Relaxed structures: Be3Ti on amorphous Al2O3

The learned potential PET-MAD made the oxide and the electrode by melting and quenching. DFT then relaxed the atoms toward forces of 0.1 eV/Å.

A periodic stack of oxide and electrode (Al58Be86O87Ti29), relaxed in r2SCAN:
260
Lattice="10.5 0 0 0 10.5 0 0 0 27.2564" pbc="T T T"
O 2.75 10.486 0.031
O 5.835 9.928 0.119
O 6.789 3.796 0.192
O 10.065 7.16 0.217
Al 5.083 3.751 0.335
Al 5.717 8.216 0.303
O 0.279 1.202 0.685
Al 0.529 3.005 0.746
Al 2.273 5.015 0.759
O 7.419 7.803 0.809
Al 5.726 0.907 0.961
O 4.188 7.829 1.08
O 1.063 8.907 1.335
Al 7.828 3.2 1.421
O 2.159 3.293 1.483
O 7.4 1.394 1.643
O 9.589 3.475 1.715
Al 0.938 0.081 1.934
O 1.605 6.052 2.019
Al 0.336 7.321 1.999
O 4.723 3.765 2.123
O 4.681 1.116 2.393
Al 3.37 2.505 2.548
O 5.992 6.559 2.542
O 9.257 6.444 2.599
Al 7.64 7.321 2.61
Al 4.409 7.395 2.746
O 2.257 0.777 2.835
O 7.496 4.272 2.78
Al 8.161 0.287 2.852
O 9.958 0.107 2.989
Al 5.833 4.832 3.005
O 7.543 9.121 3.112
Al 9.411 4.673 3.197
Al 3.743 10.47 3.351
O 3.62 6.164 3.695
O 4.279 8.838 3.779
O 0.674 4.466 3.89
Al 1.796 5.939 3.857
O 0.836 7.523 3.904
O 3.047 2.973 4.276
O 8.052 0.929 4.503
O 7.56 7.082 4.629
O 5.718 5.021 4.739
Al 9.97 0.351 4.816
O 8.753 4.444 4.917
Al 7.58 8.812 4.925
O 4.043 0.433 5.003
O 10.407 2.061 5.061
Al 1.353 3.181 5.054
Al 7.346 5.473 5.31
O 9.226 9.225 5.325
Al 0.268 8.324 5.394
Al 4.185 5.821 5.482
Al 3.884 2.064 5.601
O 2.329 5.653 5.609
O 0.982 10.014 5.583
Al 4.565 9.238 5.685
O 6.354 9.821 5.771
Al 6.94 1.101 5.897
O 5.598 2.312 6.035
Al 9.354 3.187 6.019
O 4.791 7.43 6.196
O 2.305 2.018 6.473
O 0.448 3.948 6.578
O 0.198 7.11 6.675
O 8.134 2.156 6.844
O 4.4 4.63 6.881
Al 1.928 0.228 6.963
O 7.197 4.907 6.958
Al 1.217 5.616 6.975
O 3.357 9.611 7
Al 5.911 3.642 7.337
Be 5.207 7.372 7.736
Be 7.515 5.917 8.064
Ti 1.338 3.023 8.317
Be 7.728 2.109 8.444
Be 3.688 9.382 8.525
Ti 10.07 7.107 8.599
Ti 3.797 4.798 8.681
Be 0.335 0.389 9.034
Ti 7.781 8.04 9.118
Be 1.61 5.79 9.223
Be 8.613 0.023 9.343
Be 6.459 0.137 9.349
Be 2.41 0.488 9.525
Be 3.788 7.307 9.483
Be 3.327 2.643 9.59
Be 5.912 6.273 9.613
Be 5.431 8.692 9.564
Be 9.685 2.184 9.674
Be 10.142 4.515 9.728
Be 4.441 0.655 9.778
Be 1.712 8.341 9.781
Ti 5.677 2.845 9.927
Be 8.342 5.787 10.046
Be 10.003 9.078 10.236
Be 8.232 3.509 10.398
Be 1.112 1.831 10.485
Be 1.99 4.139 10.591
Be 7.665 1.423 10.708
Be 6.727 4.778 11.048
Be 9.622 0.594 11.135
Be 0.498 5.895 11.126
Be 2.633 6.567 11.102
Be 1.144 10.254 11.05
Be 5.011 7.313 11.304
Be 9.274 7.394 11.26
Ti 3.679 9.344 11.287
Ti 7.302 9.169 11.375
Be 5.667 0.748 11.517
Be 0.165 3.405 11.498
Be 7.095 6.731 11.543
Ti 4.379 4.728 11.641
Ti 3.206 1.787 11.781
Be 1.334 8.261 11.863
Be 8.972 2.377 12.264
Ti 8.923 5.029 12.28
Ti 6.522 2.827 12.587
Be 0.545 1.446 12.727
Be 7.75 0.629 12.756
Ti 9.899 9.491 12.893
Be 1.95 10.228 12.877
Be 0.097 6.952 13.017
Ti 1.772 4.755 13.104
Be 3.252 7.326 13.12
Be 6.544 5.267 13.236
Be 8.35 7.579 13.158
Be 5.858 10.249 13.396
Be 10.244 3.335 13.644
Ti 5.799 7.707 13.629
Be 4.725 1.506 13.684
Be 3.692 3.399 13.847
Be 4.232 5.589 14.026
Be 1.382 8.428 13.992
Be 9.194 1.312 14.197
Be 7.741 9.396 14.168
Be 2.476 1.581 14.252
Be 10.052 5.384 14.286
Be 5.555 3.856 14.543
Be 0.956 0.005 14.621
Be 8.06 6.096 14.561
Ti 3.57 9.852 14.671
Ti 8.079 3.704 14.918
Be 9.818 7.694 14.879
Be 0.428 1.966 15.163
Be 6.11 5.777 15.334
Ti 1.554 6.288 15.413
Ti 6.98 1.083 15.496
Be 2.071 3.328 15.517
Be 5.904 9.316 15.458
Be 0.096 4.026 15.692
Ti 4.037 7.518 15.791
Ti 4.496 2.175 16.021
Be 1.501 8.877 16.056
Be 9.563 5.854 16.227
Ti 9.544 10.075 16.171
Ti 7.713 7.79 16.33
Ti 3.737 4.948 16.44
Be 9.201 2.054 16.451
Be 6.023 4.066 16.562
Ti 1.96 0.765 16.725
Be 7.641 5.307 16.871
Be 4.783 10.365 16.91
Be 10.268 7.735 16.994
Be 0.564 2.728 17.309
Be 7.464 2.898 17.431
Be 9.303 4.119 17.359
Be 5.774 6.191 17.352
Be 6.904 9.896 17.381
Be 2.718 2.958 17.487
Be 5.511 8.391 17.465
Be 1.875 7.414 17.564
Be 3.157 9.196 17.618
Be 8.192 0.882 17.944
Be 0.753 9.361 18.035
Ti 1.193 4.969 18.108
Be 6.031 1.274 18.169
Be 9.151 6.284 18.242
Be 10.323 0.788 18.296
Be 3.847 1.232 18.301
Ti 4.757 3.6 18.654
Ti 3.889 6.905 18.654
Ti 8.785 8.979 18.788
Be 9.354 2.574 18.888
Be 5.145 9.903 19.026
Be 0.275 7.407 19.118
Ti 1.603 2.486 19.395
Al 7.416 3.982 19.723
O 1.493 4.51 20.19
O 8.78 2.992 20.323
O 5.7 3.542 20.358
Al 1.941 6.319 20.403
Al 0.92 9.456 20.377
O 3.51 7.272 20.604
O 5.248 9.603 20.602
Al 8.868 6.639 20.743
O 0.755 7.645 20.713
Al 6.155 0.687 20.751
O 7.494 5.473 20.8
O 8.385 8.358 20.823
Al 9.476 1.644 21.261
O 0.799 2.223 21.289
O 2.493 10.055 21.266
O 7.816 0.57 21.407
Al 3.856 8.852 21.358
O 10.267 10.378 21.4
O 3.105 2.723 21.642
Al 1.665 3.839 21.839
Al 8.74 9.664 21.919
Al 2.115 1.155 21.998
Al 4.881 3.214 22.031
O 5.281 1.361 22.168
O 4.757 5.175 22.19
Al 6.531 5.204 22.255
O 2.007 5.826 22.262
O 9.55 6.303 22.419
O 6.7 3.522 22.758
Al 3.658 6.319 22.939
O 9.392 2.223 22.969
O 4.166 8.13 23.032
Al 0.636 6.793 23.051
O 1.167 8.387 23.259
O 7.044 6.33 23.471
O 1.297 0.791 23.55
O 1.43 3.593 23.605
O 9.073 9.726 23.701
Al 7.981 2.886 23.814
Al 5.354 1.547 23.935
O 4.42 3.045 23.918
Al 0.473 9.728 24.017
Al 0.312 2.245 24.082
Al 8.853 5.901 24.134
O 7.063 1.377 24.494
O 6.359 9.105 24.521
Al 2.96 3.759 24.635
O 8.626 4.267 24.594
O 3.387 5.603 24.582
Al 4.495 9.167 24.552
O 0.118 6.191 24.664
O 4.27 0.411 24.768
Al 6.686 7.355 24.807
Al 7.774 10.249 24.863
O 8.317 7.226 25.386
O 9.955 1.68 25.467
O 3.428 8.387 25.662
O 2.473 2.563 25.796
O 0.725 9.568 25.797
Al 3.726 6.592 26.122
O 5.528 7.073 26.086
Al 3.432 1.193 26.278
Al 0.48 6.131 26.359
O 8.661 9.843 26.419
Al 10.197 0.348 26.502
O 2.053 6.811 26.815
Al 8.692 8.054 26.889
Al 2.132 8.873 26.916
O 0.798 4.521 27.035
O 4.797 2.031 27.14
O 3.866 4.995 27.138

A periodic stack of oxide and electrode (Al58Be86O87Ti29), relaxed in r2SCAN:
260
Lattice="10.5 0 0 0 10.5 0 0 0 28.0985" pbc="T T T"
O 1.712 1.955 0.037
O 7.815 10.176 0.11
O 4.448 3.126 0.325
Al 1.788 8.579 0.26
Al 3.56 1.604 0.399
O 5.644 7.834 0.607
Al 9.748 10.112 0.572
O 5 0.333 0.743
Al 9.178 5.788 0.804
Al 1.968 5.962 0.843
O 1.111 10.039 0.85
Al 5.971 3.563 1.041
O 8.638 4.061 1.006
Al 4.496 9.167 0.994
O 9.735 1.277 1.101
Al 6.699 0.459 1.202
O 7.009 2.179 1.29
O 0.299 5.587 1.369
O 8.055 6.892 1.532
Al 1.085 1.293 1.622
O 2.418 7.553 1.608
Al 6.325 6.671 1.834
O 9.574 8.975 1.924
Al 8.838 2.52 2.015
O 5.53 5.082 1.966
O 2.933 1.573 2.163
O 2.428 4.939 2.383
O 6.85 9.859 2.631
O 0.298 2.813 2.668
O 4.116 9.199 2.733
Al 0.699 4.569 2.838
Al 8.072 8.415 2.778
Al 4.035 5.062 3.114
Al 2.998 7.903 3.22
O 0.7 0.354 3.301
O 6.643 7.42 3.406
Al 0.108 9.209 3.391
O 8.179 2.167 3.576
Al 3.628 2.117 3.717
O 4.173 6.702 3.75
Al 5.431 9.846 3.817
O 5.149 1.099 3.975
O 4.434 3.678 4.07
O 10.072 4.916 4.067
O 1.446 8.157 4.051
Al 0.531 1.83 4.243
O 9.13 8.601 4.238
Al 6.851 1.65 4.564
O 2.122 2.542 4.659
Al 5.677 7.163 4.888
O 5.185 8.847 5.244
O 2.072 5.635 5.304
O 7.344 0.223 5.485
Al 1.33 7.155 5.611
O 10.227 1.389 5.687
O 6.456 2.844 5.76
Al 9.85 5.026 5.778
O 5.682 5.652 5.761
Al 2.164 3.988 5.888
Al 8.902 8.038 5.893
Al 5.099 3.987 6.024
O 10.134 6.784 6.033
O 7.256 7.525 6.201
Al 8.813 0.528 6.362
O 0.481 3.811 6.511
O 8.302 4.804 6.603
O 3.589 3.632 6.73
O 1.73 8.396 6.777
O 9.459 9.416 6.835
Al 7.515 3.276 7.131
Al 6.889 5.934 7.195
Ti 5.965 9.014 7.207
O 8.688 2.01 7.427
Al 0.035 2.304 7.411
O 6.121 4.206 7.756
Be 2.888 8.488 7.846
O 0.783 0.56 7.857
Al 0.465 9.193 7.888
Be 2.296 0.599 8.547
Be 4.689 7.7 8.75
Be 4.202 9.999 8.834
Be 6.137 0.358 8.89
Be 4.493 1.692 9.349
Be 6.634 7.011 9.31
Be 2.615 2.656 9.514
Ti 5.62 4.678 9.601
Be 0.68 3.417 9.739
Be 0.857 7.584 9.696
Be 2.212 9.319 9.684
Ti 0.248 0.913 9.805
Be 8.107 5.633 9.871
Be 10.451 5.66 9.991
Be 6.255 8.932 10.029
Be 7.771 0.113 10.097
Be 2.908 7.435 10.06
Ti 8.942 8.107 10.143
Be 6.498 1.999 10.378
Ti 2.756 5.031 10.531
Be 9.294 3.838 10.593
Be 4.878 6.856 10.585
Be 4.164 9.001 10.735
Be 5.162 0.356 10.822
Ti 2.623 0.734 10.989
Be 0.477 9.226 11.072
Be 8.449 1.87 11.166
Be 1.897 2.944 11.447
Be 7.202 4.152 11.407
Ti 4.486 2.775 11.643
Be 9.275 10.374 11.579
Be 10.396 2.267 11.704
Be 9.202 5.762 11.675
Be 2.389 8.885 11.71
Be 0.577 4.503 11.8
Ti 6.967 6.839 11.921
Be 4.957 5.193 12.103
Be 3.497 6.943 12.098
Ti 0.932 7.017 12.24
Be 5.172 8.419 12.481
Ti 6.953 10.18 12.461
Be 6.972 2.416 12.658
Be 9.056 8.415 12.69
Be 4.029 10.279 12.662
Be 8.934 1.32 13.086
Ti 9.19 3.776 13.35
Ti 2.675 4.34 13.331
Ti 0.815 10.216 13.262
Be 1.107 2.348 13.355
Be 3.177 8.512 13.527
Be 8.895 6.454 13.601
Be 5.381 1.159 13.71
Be 3.176 1.613 13.709
Be 4.996 6.784 13.87
Be 2.808 6.595 14.042
Ti 6.776 4.908 14.136
Be 8.859 10.075 14.245
Be 4.806 3.13 14.259
Be 4.993 9.46 14.343
Ti 0.546 5.664 14.576
Ti 7.18 7.944 14.609
Be 9.922 8.118 14.634
Be 9.989 1.581 14.847
Ti 7.392 2.165 15.036
Be 1.61 8.14 14.952
Be 6.696 10.373 15.005
Be 0.763 3.353 15.076
Be 4.217 5.159 15.101
Be 2.901 10.059 15.075
Be 1.612 1.299 15.152
Be 3.862 7.857 15.468
Be 8.808 5.806 15.671
Be 9.356 3.503 15.895
Ti 2.948 3.168 16.142
Be 5.58 3.702 16.104
Be 2.433 6.32 16.124
Ti 0.244 9.957 16.211
Ti 4.766 1.204 16.292
Be 8.201 9.551 16.263
Be 0.435 2.102 16.72
Ti 5.748 6.22 16.672
Ti 5.56 9.008 16.756
Be 8.97 1.233 16.897
Be 7.623 4.507 16.921
Be 2.412 8.843 16.933
Ti 0.28 7.347 17.032
Be 6.986 0.501 17.186
Be 2.268 0.671 17.206
Ti 0.726 4.62 17.262
Be 3.605 5.216 17.344
Be 7.026 2.579 17.645
Ti 7.874 7.37 17.607
Be 3.728 7.396 17.75
Be 9.164 3.121 18.073
Be 4.941 3.538 18.07
Be 9.008 9.766 18.215
Be 1.596 2.395 18.43
Be 10.466 0.925 18.541
Be 9.328 5.472 18.511
Be 3.655 1.892 18.582
Be 2.796 3.964 18.634
Ti 4.027 9.828 18.646
Be 5.739 1.2 18.802
Be 5.616 7.579 18.787
Be 6.865 9.624 18.882
Be 8.073 1.149 18.964
Ti 1.821 6.271 19.043
Ti 0.984 9.059 18.978
Be 4.435 5.655 19.141
Be 2.085 0.602 19.346
Ti 6.811 5.191 19.313
O 8.441 6.326 19.514
Al 0.406 3.996 19.823
Be 4.408 3.601 20.046
Al 8.915 8.031 20.039
O 1.134 5.418 20.706
O 0.137 8.31 20.677
Be 0.871 1.483 20.882
O 0.095 2.814 21.17
O 3.769 3.727 21.45
O 8.14 8.369 21.626
O 8.512 0.988 21.816
Al 4.783 5.296 21.759
O 6.349 6.257 21.824
O 8.226 4.078 22.047
Al 9.082 2.591 22.112
O 1.821 1.242 22.218
Al 1.828 5.602 22.252
Al 0.66 8.471 22.327
Al 2.637 2.8 22.377
Al 8.506 9.923 22.478
O 3.44 6.298 22.55
Al 6.854 7.73 22.782
O 2.28 9.044 22.809
Al 7.189 5.1 22.911
O 0.875 6.854 23.056
O 1.734 4.121 23.194
O 5.625 4.32 23.278
O 10.104 9.543 23.278
O 5.172 8.172 23.382
Al 3.461 7.845 23.498
Al 2.387 0.185 23.551
O 7.168 9.488 23.553
O 3.463 2.441 23.884
O 9.377 2.438 23.899
O 7.635 6.473 24.023
Al 5.603 9.677 24.258
O 3.978 10.382 24.31
Al 5.107 3.002 24.352
O 6.398 1.888 24.708
Al 0.638 6.435 24.748
Al 2.568 3.92 24.834
O 9.885 5.217 24.912
Al 8.096 1.749 24.962
O 1.312 0.181 25.144
Al 10.094 3.503 25.096
Al 10.272 9.628 25.139
O 10.07 7.759 25.214
O 8.639 0.115 25.338
O 2.137 5.642 25.251
O 3.048 8.107 25.272
Al 8.661 6.627 25.533
O 1.221 2.972 25.607
O 4.186 3.857 25.658
O 5.488 9.297 26.045
Al 3.705 9.741 26.062
O 8.737 2.945 26.218
Al 1.757 1.477 26.438
O 4.849 6.402 26.45
O 7.587 7.87 26.398
Al 2.987 6.683 26.455
O 3.401 0.892 26.732
Al 8.184 9.513 26.663
Al 5.879 7.73 26.857
O 9.961 9.491 27.012
O 8.792 5.684 27.149
Al 4.614 4.614 27.172
Al 8.103 4.065 27.379
O 1.465 7.133 27.444
O 6.397 4.356 27.571
O 3.395 8.97 27.716
O 3.142 5.372 27.802
